Relaxed structures from a DFT study of the ligand transfer F* + SiHCl(CH3)2 → Cl* + SiHF(CH3)2, which hands Cl to a top Si atom (originally bonded to 3 O and 1 F) on amorphous SiO2 with 4.1 F per nm²

They can include metastable forms and reference structures, such as a clean host or a free molecule. Learned potentials proposed many of the starting structures, and made any amorphous part.

A slab (C2ClF6H13O54Si30), relaxed in r2SCAN+rVV10 with the first 43 atoms held:
106
Lattice="12.0481 0 0 -0.1842 12.0409 0 0 0 27.5" pbc="T T F"
H 6.495 8.504 6
H 1.397 2.37 6.221
H 5.891 4.253 6.189
H 11.44 11.547 6.235
O 0.269 11.591 6.618
O 0.771 2.226 6.933
O 8.161 3.645 7.092
H 10.633 4.226 7.212
Si 6.606 3.958 7.436
Si 6.571 8.685 7.449
Si 0.771 0.764 7.654
O 7.192 10.182 7.743
H 2.94 4.14 7.884
Si 9.444 3.98 8.027
O 5.941 2.668 8.148
O 7.549 7.546 8.092
O 5.076 8.57 8.086
O 2.237 0.405 8.21
O 6.488 5.182 8.481
O 9.145 0.083 8.704
O 11.695 0.874 8.784
O 9.067 5.368 8.81
O 3.884 10.753 8.875
O 9.703 2.679 8.951
Si 7.654 6.183 8.968
Si 7.948 10.878 9
Si 3.326 0.06 9.347
Si 10.2 1.178 9.301
Si 2.994 4.342 9.335
Si 4.285 9.267 9.312
Si 5.335 2.545 9.649
O 8.806 9.659 9.647
O 4.435 1.199 9.654
O 2.707 5.875 9.705
O 2.968 8.441 9.835
O 4.384 3.811 9.963
O 1.833 3.47 10.075
O 6.863 11.426 10.101
O 7.36 6.45 10.524
O 5.329 9.28 10.562
Si 2.962 7.071 10.73
O 2.308 11.819 10.685
O 6.532 2.605 10.753
O 10.306 1.102 10.919
Si 9.25 9.622 11.22
O 11.599 3.33 11.404
O 4.435 6.922 11.389
Si 1.166 3.303 11.532
O 8.946 3.232 11.636
O 9.228 8.066 11.604
O 10.698 10.252 11.561
Si 7.028 11.507 11.709
O 1.728 7.096 11.776
Si 10.346 2.436 11.861
Si 7.988 7.064 11.883
Si 5.258 8.249 11.858
Si 7.556 2.477 11.967
O 7.846 0.889 12.115
O 1.669 1.9 12.149
O 8.107 10.374 12.105
Si 2.123 0.348 12.162
O 1.575 4.562 12.462
O 6.699 7.854 12.481
O 5.625 11.34 12.484
O 0.697 11.517 12.734
Si 1.044 6.05 12.819
O 11.466 6.114 12.76
O 8.701 6.004 12.873
O 4.339 8.859 13.032
Si 11.358 10.725 12.978
O 3.442 0.276 13.108
O 10.452 2.056 13.421
O 7.033 2.937 13.426
Si 10.119 6.089 13.673
Si 4.687 11.86 13.712
O 10.25 11.56 13.811
O 11.667 9.402 13.859
H 3.696 3.176 14.021
O 1.578 6.448 14.282
Si 9.963 0.919 14.458
O 5.679 0.977 14.49
F 10.138 4.784 14.548
O 10.135 7.384 14.638
Si 4.193 9.122 14.614
Si 7.003 1.884 14.67
H 3.522 4.807 14.676
O 8.375 1.023 14.775
O 4.421 10.702 14.809
C 3.772 3.777 14.93
Si 11.098 8.582 15.13
O 2.749 8.668 15.141
H 4.805 3.761 15.281
F 5.298 8.327 15.399
Si 1.754 7.455 15.521
H 2.474 0.771 15.582
Cl 0.689 3.574 15.722
F 10.705 1.1 15.825
F 6.838 2.697 16
O 0.317 8.032 15.961
F 10.253 9.515 16.063
Si 2.646 3.138 16.262
C 2.762 1.299 16.494
F 2.373 6.657 16.718
H 3.783 1.003 16.751
H 2.099 0.967 17.295
H 2.892 3.846 17.538

A slab (C2ClF6H13O54Si30), relaxed in r2SCAN+rVV10 with the first 43 atoms held:
106
Lattice="12.0481 0 0 -0.1842 12.0409 0 0 0 27.5" pbc="T T F"
H 6.495 8.504 6
H 1.397 2.37 6.221
H 5.891 4.253 6.189
H 11.44 11.547 6.235
O 0.269 11.591 6.618
O 0.771 2.226 6.933
O 8.161 3.645 7.092
H 10.633 4.226 7.212
Si 6.606 3.958 7.436
Si 6.571 8.685 7.449
Si 0.771 0.764 7.654
O 7.192 10.182 7.743
H 2.94 4.14 7.884
Si 9.444 3.98 8.027
O 5.941 2.668 8.148
O 7.549 7.546 8.092
O 5.076 8.57 8.086
O 2.237 0.405 8.21
O 6.488 5.182 8.481
O 9.145 0.083 8.704
O 11.695 0.874 8.784
O 9.067 5.368 8.81
O 3.884 10.753 8.875
O 9.703 2.679 8.951
Si 7.654 6.183 8.968
Si 7.948 10.878 9
Si 3.326 0.06 9.347
Si 10.2 1.178 9.301
Si 2.994 4.342 9.335
Si 4.285 9.267 9.312
Si 5.335 2.545 9.649
O 8.806 9.659 9.647
O 4.435 1.199 9.654
O 2.707 5.875 9.705
O 2.968 8.441 9.835
O 4.384 3.811 9.963
O 1.833 3.47 10.075
O 6.863 11.426 10.101
O 7.36 6.45 10.524
O 5.329 9.28 10.562
Si 2.962 7.071 10.73
O 2.308 11.819 10.685
O 6.532 2.605 10.753
O 10.304 1.106 10.918
Si 9.24 9.625 11.225
O 11.586 3.347 11.383
O 4.44 6.921 11.38
Si 1.152 3.297 11.523
O 8.937 3.235 11.636
O 9.226 8.069 11.608
O 10.679 10.268 11.577
Si 7.02 11.51 11.71
Si 10.341 2.447 11.849
O 1.751 7.084 11.804
Si 7.991 7.06 11.884
Si 5.263 8.245 11.854
Si 7.55 2.477 11.97
O 7.844 0.889 12.122
O 1.626 1.883 12.128
O 8.092 10.371 12.108
Si 2.109 0.341 12.162
O 1.561 4.539 12.478
O 6.7 7.847 12.483
O 5.612 11.352 12.478
O 0.692 11.501 12.742
Si 1.052 6.036 12.835
O 11.477 6.131 12.753
O 8.709 5.996 12.865
O 4.345 8.865 13.019
Si 11.342 10.73 12.997
O 3.429 0.291 13.106
O 10.465 2.07 13.408
O 7.015 2.946 13.421
Si 10.128 6.077 13.665
Si 4.674 11.87 13.707
O 10.249 11.582 13.84
O 11.63 9.399 13.872
O 1.571 6.381 14.321
O 5.671 0.982 14.49
Si 9.96 0.953 14.461
F 10.172 4.748 14.502
O 10.129 7.356 14.649
Si 4.165 9.128 14.596
Si 6.984 1.906 14.676
O 8.375 1.066 14.787
O 4.397 10.707 14.798
H 0.942 2.36 14.899
H 2.288 3.507 14.947
Si 11.081 8.563 15.141
O 2.704 8.67 15.072
H 2.552 1.818 15.404
C 1.84 2.647 15.45
F 5.246 8.329 15.409
Si 1.75 7.446 15.517
F 10.727 1.183 15.81
F 6.795 2.728 15.993
O 0.312 8.02 15.957
F 10.232 9.48 16.085
F 2.426 6.725 16.731
Si 1.424 3.051 17.216
Cl -0.027 4.538 17.196
H 3.311 4.556 17.702
H 0.806 1.883 17.887
H 3.679 2.89 18.166
C 2.9 3.655 18.159
H 2.642 3.886 19.193
